Relaxed point defects in W7Mo (R-3m)

Each is one defect in a periodic cell, named by the atoms that it adds and removes. Nearby atoms may have rearranged, and its site needn't be the most stable one. Unless it was free, the lattice is the bulk crystal's, which may come from another functional.

One interstitial Be atom (BeMo8W56), relaxed in r2SCAN with the lattice free:
65
Lattice="9.0016 5.1572 -3.6893 8.9996 -5.1959 3.6295 0.0346 -10.3742 -3.6894" pbc="T T T"
W 9.04 -5.198 -6.012
W 6.851 -6.476 -5.126
W 11.293 -6.496 -5.102
W 8.959 -2.629 -5.057
Mo 4.839 -7.963 -4.436
W 9.056 -7.795 -4.184
Mo 13.531 -7.803 -4.198
W 6.768 -3.912 -4.166
W 11.258 -3.898 -4.174
Mo 8.976 0.003 -4.134
W 6.847 -9.122 -3.258
W 11.292 -9.094 -3.265
W 15.777 -9.102 -3.296
Be 3.448 -7.159 -3.274
Mo 9.026 -5.204 -3.254
W 13.516 -5.212 -3.287
W 2.268 -9.083 -3.241
W 4.523 -5.176 -3.241
W 6.76 -1.323 -3.247
W 11.246 -1.307 -3.194
W 9.017 2.585 -3.247
W 4.544 -10.371 -2.356
W 13.544 -10.408 -2.372
W 6.777 -6.503 -2.356
W 11.272 -6.499 -2.355
W 15.756 -6.509 -2.369
W 13.511 -2.615 -2.36
W 6.8 1.259 -2.359
W 9.039 -10.387 -2.342
W 4.511 -2.609 -2.322
W 9.005 -2.616 -2.322
W 11.259 1.287 -2.322
W 1.999 -6.323 -2.115
W 13.515 -7.809 -1.451
W 15.76 -3.914 -1.461
W 6.776 -11.677 -1.431
W 11.27 -11.676 -1.45
W 4.525 -7.781 -1.397
W 9.024 -7.784 -1.431
W 6.761 -3.911 -1.413
W 11.26 -3.911 -1.429
W 2.246 -3.823 -1.367
W 4.523 -0.075 -1.436
W 9.016 -0.02 -1.405
W 13.508 -0.018 -1.429
W 9.02 -12.961 -0.509
W 6.768 -9.076 -0.516
W 11.258 -9.084 -0.509
W 4.494 -5.18 -0.485
Mo 9.012 -5.196 -0.509
W 13.517 -5.217 -0.542
W 2.261 -1.284 -0.477
W 6.767 -1.325 -0.494
W 11.263 -1.318 -0.497
W 15.767 -1.32 -0.542
Mo 13.525 -2.623 0.324
Mo 8.96 -10.342 0.397
W 6.76 -6.478 0.402
W 11.26 -6.492 0.394
Mo 4.508 -2.594 0.436
W 9.011 -2.611 0.424
W 9.004 -7.77 1.32
W 6.753 -3.892 1.335
W 11.275 -3.904 1.318
W 9.01 -5.179 2.238
